Relaxed structures: P63/mmc Re(0001) on Fm-3m Li2Se(111)

7 cells of Re(0001) on 3 of Li2Se(111), with [5-4-10] along [1-21]; the film is strained by +0.2% and +0.2% in the plane and −0.1% along its normal. The learned potential PET-MAD placed the film on the substrate, for up to three pairs of terminations. DFT then relaxed up to 6 Å on each side of the interface, with the rest of the substrate held and the rest of the film rigid, and the same atoms of each slab alone.

The interface (Li36Re42Se18), relaxed in r2SCAN+rVV10:
96
Lattice="0 7.292 0 -6.3151 -3.646 0 0 0 44.8" pbc="T T F"
Li -6.313 -3.645 6.556
Li -4.208 0.001 6.556
Li -2.103 3.648 6.556
Se -6.314 1.215 7.229
Se -2.104 1.215 7.229
Se -4.209 4.861 7.229
Li -6.311 -1.211 8.126
Li -2.101 -1.211 8.126
Li -4.206 2.435 8.126
Li -2.106 1.214 9.818
Li -4.211 4.86 9.818
Li -0.001 4.86 9.818
Se -2.108 -1.216 10.689
Se -4.213 2.43 10.689
Se -0.003 2.43 10.689
Li -4.21 0 11.53
Li 0 0 11.53
Li -2.105 3.646 11.53
Li -2.105 -1.215 13.249
Li -4.21 2.431 13.249
Li 0 2.431 13.249
Se -4.21 0 14.109
Se 0 0 14.109
Se -2.105 3.646 14.109
Li -4.21 -2.431 14.968
Li -2.105 1.215 14.968
Li 0 4.861 14.968
Li -4.21 0 16.687
Li 0 0 16.687
Li -2.105 3.646 16.687
Se -4.21 -2.431 17.546
Se -2.105 1.215 17.546
Se 0 4.861 17.546
Li -2.105 -1.215 18.405
Li -4.21 2.431 18.405
Li 0 2.431 18.405
Li -4.21 -2.431 20.124
Li -2.105 1.215 20.124
Li 0 4.861 20.124
Se -4.211 2.433 20.982
Se -0.013 2.428 20.991
Se -2.114 6.068 20.98
Li -4.224 0.004 21.817
Li -2.115 3.639 21.848
Li -0.01 7.282 21.823
Li -2.123 6.05 23.548
Li -4.242 2.428 23.564
Li -0.047 2.417 23.592
Se -4.26 -0.034 24.387
Se -0.053 -0.007 24.396
Se -2.113 3.641 24.512
Li -2.26 1.158 25.006
Li -4.233 4.801 25.042
Li -6.248 1.279 25.066
Re -4.279 0.83 27.28
Re -6.107 2.985 27.289
Re -3.349 3.459 27.343
Re -5.211 -1.73 27.445
Re -2.483 -1.213 27.403
Re -0.708 3.959 27.416
Re -1.558 1.391 27.491
Re -4.594 2.422 29.39
Re -0.971 5.565 29.444
Re -5.488 -0.15 29.467
Re -2.805 0.337 29.471
Re -0.058 0.843 29.5
Re -1.9 2.956 29.507
Re -3.683 5.023 29.467
Re -5.199 -1.736 31.779
Re -2.492 -1.224 31.777
Re -4.297 0.867 31.785
Re -1.589 1.379 31.781
Re -6.098 2.939 31.785
Re -3.405 3.463 31.782
Re -0.692 3.987 31.78
Re -5.5 -0.175 33.932
Re -2.794 0.345 33.932
Re -0.088 0.866 33.932
Re -4.598 2.429 33.932
Re -1.892 2.95 33.932
Re -3.696 5.033 33.932
Re -0.99 5.554 33.932
Re -5.2 -1.738 36.193
Re -2.494 -1.217 36.193
Re -4.298 0.866 36.193
Re -1.592 1.387 36.193
Re -6.102 2.95 36.193
Re -3.396 3.471 36.193
Re -0.69 3.992 36.193
Re -5.503 -0.176 38.306
Re -2.796 0.345 38.306
Re -0.09 0.866 38.306
Re -4.601 2.429 38.306
Re -1.894 2.95 38.306
Re -3.698 5.033 38.306
Re -0.992 5.554 38.306

The strained slab of P63/mmc Re(0001) alone (Re42), relaxed in r2SCAN+rVV10:
42
Lattice="0 7.292 0 -6.3151 -3.646 0 0 0 24" pbc="T T F"
Re -5.256 -1.77 6.553
Re -2.55 -1.249 6.553
Re -4.354 0.834 6.553
Re -1.648 1.355 6.553
Re -6.159 2.918 6.553
Re -3.452 3.438 6.553
Re -0.746 3.959 6.553
Re -5.558 -0.205 8.636
Re -2.852 0.316 8.636
Re -0.145 0.837 8.636
Re -4.656 2.4 8.636
Re -1.95 2.921 8.636
Re -3.754 5.004 8.636
Re -1.047 5.525 8.636
Re -5.261 -1.774 10.946
Re -2.554 -1.253 10.946
Re -4.359 0.831 10.946
Re -1.652 1.352 10.946
Re -6.163 2.914 10.946
Re -3.457 3.435 10.946
Re -0.75 3.956 10.946
Re -5.559 -0.204 13.105
Re -2.853 0.317 13.105
Re -0.146 0.838 13.105
Re -4.657 2.401 13.105
Re -1.95 2.922 13.105
Re -3.755 5.005 13.105
Re -1.048 5.526 13.105
Re -5.259 -1.766 15.366
Re -2.552 -1.245 15.366
Re -4.356 0.838 15.366
Re -1.65 1.359 15.366
Re -6.161 2.922 15.366
Re -3.454 3.442 15.366
Re -0.748 3.963 15.366
Re -5.561 -0.204 17.479
Re -2.855 0.317 17.479
Re -0.148 0.838 17.479
Re -4.659 2.4 17.479
Re -1.952 2.921 17.479
Re -3.757 5.005 17.479
Re -1.05 5.526 17.479
